Relaxed structures: I-42d CuAlS2(110) on I41/amd TiO2(101)

2 cells of CuAlS2(110) on 4 of TiO2(101), with [1-10] along [010]; the film is strained by +1.4% and −2.0% in the plane and +0.7% along its normal. The learned potential PET-MAD placed the film on the substrate, for up to three pairs of terminations. DFT then relaxed up to 6 Å on each side of the interface, with the rest of the substrate held and the rest of the film rigid, and the same atoms of each slab alone.

The interface (20 Al, 20 Cu, 96 O, 40 S and 48 Ti atoms), relaxed in r2SCAN+rVV10:
224
Lattice="-7.5706 0 0 0 -10.2416 0 0 0 51.84" pbc="T T F"
O -3.79 -9.292 6.591
O -0.004 -9.292 6.591
O -5.682 -4.171 6.591
O -1.897 -4.171 6.591
O -5.68 -7.179 7.224
O -1.895 -7.179 7.224
O -3.788 -2.058 7.224
O -0.002 -2.058 7.224
Ti -3.789 -7.681 7.445
Ti -0.004 -7.681 7.445
Ti -5.682 -2.56 7.445
Ti -1.896 -2.56 7.445
O -3.788 -5.726 7.995
O -0.003 -5.726 7.995
Ti -5.687 -5.349 8.013
Ti -1.901 -5.349 8.013
O -5.681 -0.605 7.995
O -1.896 -0.605 7.995
Ti -3.794 -0.228 8.013
Ti -0.009 -0.228 8.013
O -3.787 -8.616 8.954
O -0.002 -8.616 8.954
O -5.68 -3.495 8.954
O -1.895 -3.495 8.954
O -5.679 -5.74 10.052
O -1.894 -5.74 10.052
O -3.787 -0.619 10.052
O -0.001 -0.619 10.052
Ti -7.567 -9.104 10.849
Ti -3.781 -9.104 10.849
Ti -5.674 -3.983 10.849
Ti -1.889 -3.983 10.849
O -5.678 -8.701 10.975
O -1.893 -8.701 10.975
O -3.785 -3.581 10.975
O 0 -3.581 10.975
O -3.785 -7.223 11.53
O 0 -7.223 11.53
O -5.678 -2.102 11.53
O -1.893 -2.102 11.53
Ti -5.678 -6.856 11.676
Ti -1.893 -6.856 11.676
Ti -3.785 -1.735 11.676
Ti 0 -1.735 11.676
O -3.785 -10.133 12.41
O 0 -10.133 12.41
O -5.678 -5.012 12.41
O -1.893 -5.012 12.41
O -5.678 -7.189 13.581
O -1.893 -7.189 13.581
O -3.785 -2.068 13.581
O 0 -2.068 13.581
Ti -5.678 -5.345 14.314
Ti -1.893 -5.345 14.314
Ti -3.785 -0.224 14.314
Ti 0 -0.224 14.314
O -5.678 -10.099 14.46
O -1.893 -10.099 14.46
O -3.785 -4.978 14.46
O 0 -4.978 14.46
O -3.785 -8.622 15.048
O 0 -8.622 15.048
O -5.678 -3.501 15.048
O -1.893 -3.501 15.048
Ti -5.678 -8.255 15.194
Ti -1.893 -8.255 15.194
Ti -3.785 -3.134 15.194
Ti 0 -3.134 15.194
O -5.678 -6.411 15.927
O -1.893 -6.411 15.927
O -3.785 -1.291 15.927
O 0 -1.291 15.927
O -5.678 -8.588 17.098
O -1.893 -8.588 17.098
O -3.785 -3.467 17.098
O 0 -3.467 17.098
Ti -5.678 -6.744 17.832
Ti -1.893 -6.744 17.832
Ti -3.785 -1.623 17.832
Ti 0 -1.623 17.832
O -3.785 -6.377 17.978
O 0 -6.377 17.978
O -5.678 -1.256 17.978
O -1.893 -1.256 17.978
O -3.785 -10.021 18.565
O 0 -10.021 18.565
O -5.678 -4.9 18.565
O -1.893 -4.9 18.565
Ti -5.678 -9.654 18.711
Ti -1.893 -9.654 18.711
Ti -3.785 -4.533 18.711
Ti 0 -4.533 18.711
O -5.678 -7.81 19.444
O -1.893 -7.81 19.444
O -3.785 -2.69 19.444
O 0 -2.69 19.444
O -5.678 -9.987 20.616
O -1.893 -9.987 20.616
O -3.785 -4.866 20.616
O 0 -4.866 20.616
Ti -5.678 -8.143 21.349
Ti -1.893 -8.143 21.349
Ti -3.785 -3.022 21.349
Ti 0 -3.022 21.349
O -7.555 -7.775 21.497
O -3.776 -7.776 21.486
O -1.905 -2.661 21.495
O -5.692 -2.648 21.482
O -5.668 -6.309 22.071
O -1.875 -6.3 22.086
O -3.807 -1.184 22.083
O -0.008 -1.184 22.072
Ti -7.554 -5.938 22.228
Ti -3.773 -5.917 22.204
Ti -5.693 -0.816 22.193
Ti -1.906 -0.803 22.228
O -1.838 -9.218 22.945
O -3.867 -4.102 22.948
O -5.633 -9.227 22.956
O -0.025 -4.097 22.958
O -3.74 -6.283 24.094
O -5.768 -1.152 24.148
O -1.947 -1.16 24.101
O -7.48 -6.261 24.162
Ti -5.575 -9.507 24.838
Ti -0.114 -4.423 24.841
Ti -1.828 -9.579 24.887
Ti -3.858 -4.428 24.899
O -1.966 -4.06 24.937
O -3.715 -9.19 24.97
O -7.499 -9.15 25.005
O -5.762 -4.027 25.042
O -5.577 -7.718 25.621
O -1.819 -7.686 25.615
O -3.883 -2.561 25.601
O -0.095 -2.593 25.644
Ti -3.704 -7.224 25.695
Ti -5.746 -2.166 25.689
Ti -7.52 -7.331 25.771
Ti -1.958 -2.135 25.772
O -3.874 -5.551 26.453
O -0.214 -5.523 26.543
O -5.513 -0.398 26.542
O -1.792 -0.424 26.452
Al -5.294 -9.689 28.029
S -3.357 -8.429 28.036
Al -0.571 -4.631 28.027
S -2.323 -3.232 27.987
S -7.113 -8.348 28.054
S -6.235 -3.328 28.136
Cu -1.393 -9.683 28.18
Cu -4.202 -4.5 28.222
Al -2.923 -7.157 29.867
Cu -6.694 -7.139 29.929
S -4.767 -5.882 29.942
S -1.035 -5.879 29.872
Al -6.596 -2.031 29.94
Cu -2.886 -2.042 29.853
S -4.794 -0.711 29.854
S -0.938 -0.787 29.954
S -2.827 -8.431 31.735
Cu -4.737 -9.706 31.788
Al -0.959 -9.702 31.774
S -6.657 -8.438 31.818
Al -4.782 -4.579 31.785
Cu -1.031 -4.594 31.774
S -6.668 -3.333 31.774
S -2.927 -3.293 31.789
S -4.791 -5.865 33.632
S -1.005 -0.745 33.632
Cu -2.885 -7.152 33.653
Al -6.66 -7.14 33.658
S -0.967 -5.88 33.687
Cu -6.671 -2.031 33.653
Al -2.875 -2.019 33.658
S -4.752 -0.759 33.687
Al -4.766 -9.7 35.534
Cu -0.989 -9.711 35.542
S -6.643 -8.44 35.506
Cu -4.774 -4.59 35.542
Al -0.981 -4.579 35.534
S -2.858 -3.319 35.506
S -2.896 -8.427 35.56
S -6.681 -3.306 35.56
Cu -6.671 -7.152 37.409
Al -2.875 -7.14 37.414
S -4.752 -5.88 37.443
S -1.005 -5.865 37.388
Al -6.66 -2.019 37.414
Cu -2.885 -2.031 37.409
S -0.967 -0.759 37.443
S -4.791 -0.745 37.388
Cu -4.774 -9.711 39.298
Al -0.981 -9.7 39.29
S -6.681 -8.427 39.316
S -2.858 -8.44 39.262
Al -4.766 -4.579 39.29
Cu -0.989 -4.59 39.298
S -6.643 -3.319 39.262
S -2.896 -3.306 39.316
S -4.794 -5.884 41.147
S -1.009 -0.763 41.147
Al -6.674 -7.151 41.172
Cu -2.865 -7.148 41.199
S -0.957 -5.86 41.184
Cu -6.65 -2.027 41.199
Al -2.888 -2.03 41.172
S -4.743 -0.739 41.184
S -6.657 -8.491 42.98
S -2.872 -3.37 42.98
Al -4.724 -9.68 43.058
S -2.812 -8.487 43.063
Al -0.939 -4.559 43.058
S -6.597 -3.366 43.063
Cu -0.898 -9.984 43.234
Cu -4.683 -4.863 43.234
Cu -6.599 -6.752 44.376
Al -3.016 -6.683 44.36
Al -6.801 -1.562 44.36
Cu -2.814 -1.631 44.376
S -1.04 -5.815 44.903
S -4.825 -0.694 44.903
S -4.782 -5.862 45.265
S -0.997 -0.741 45.265

The strained slab of I-42d CuAlS2(110) alone (20 Al, 20 Cu and 40 S atoms), relaxed in r2SCAN+rVV10:
80
Lattice="-7.5706 0 0 0 -10.2416 0 0 0 30.72" pbc="T T F"
S -6.682 -8.426 6.557
S -2.897 -3.305 6.557
S -2.931 -8.395 6.912
S -6.716 -3.275 6.912
Cu -0.916 -9.347 7.426
Cu -4.701 -4.226 7.426
Al -4.911 -9.268 7.452
Al -1.125 -4.148 7.452
Cu -6.599 -7.417 8.588
Cu -2.813 -2.296 8.588
Al -2.841 -7.147 8.765
S -4.77 -5.949 8.849
S -0.929 -5.947 8.764
Al -6.627 -2.026 8.765
S -4.715 -0.826 8.764
S -0.985 -0.828 8.849
Cu -4.759 -9.732 10.643
S -2.851 -8.438 10.642
Cu -0.973 -4.611 10.643
S -6.637 -3.317 10.642
Al -0.999 -9.73 10.665
S -6.692 -8.462 10.681
Al -4.784 -4.61 10.665
S -2.907 -3.341 10.681
Al -6.661 -7.161 12.543
Cu -2.886 -7.172 12.539
S -4.791 -5.886 12.518
Cu -6.671 -2.051 12.539
Al -2.875 -2.04 12.543
S -1.006 -0.765 12.518
S -0.967 -5.901 12.573
S -4.752 -0.78 12.573
Al -4.766 -9.72 14.419
Cu -0.989 -9.732 14.428
S -6.643 -8.46 14.391
S -2.896 -8.448 14.446
Cu -4.775 -4.611 14.428
Al -0.981 -4.6 14.419
S -6.682 -3.327 14.446
S -2.858 -3.34 14.391
Cu -6.671 -7.172 16.295
Al -2.875 -7.161 16.299
S -4.752 -5.901 16.329
S -1.006 -5.886 16.274
Cu -2.886 -2.051 16.295
Al -6.661 -2.04 16.299
S -4.791 -0.765 16.274
S -0.967 -0.78 16.329
S -2.858 -8.46 18.147
S -6.643 -3.34 18.147
Cu -4.775 -9.732 18.183
Al -0.981 -9.72 18.175
S -6.682 -8.448 18.202
Al -4.766 -4.599 18.175
Cu -0.989 -4.611 18.183
S -2.896 -3.327 18.202
S -4.794 -5.905 20.033
S -1.009 -0.784 20.033
Al -6.674 -7.172 20.057
Cu -2.865 -7.169 20.084
S -0.958 -5.881 20.069
Al -2.889 -2.051 20.057
Cu -6.65 -2.048 20.084
S -4.743 -0.76 20.069
Al -4.724 -9.7 21.944
S -6.657 -8.511 21.866
S -2.812 -8.508 21.949
Al -0.939 -4.58 21.944
S -6.597 -3.387 21.949
S -2.872 -3.39 21.866
Cu -0.898 -10.004 22.12
Cu -4.684 -4.883 22.12
Al -3.016 -6.704 23.245
Al -6.802 -1.583 23.245
Cu -6.599 -6.773 23.261
Cu -2.814 -1.652 23.261
S -1.04 -5.835 23.788
S -4.825 -0.715 23.788
S -4.783 -5.883 24.15
S -0.998 -0.762 24.15
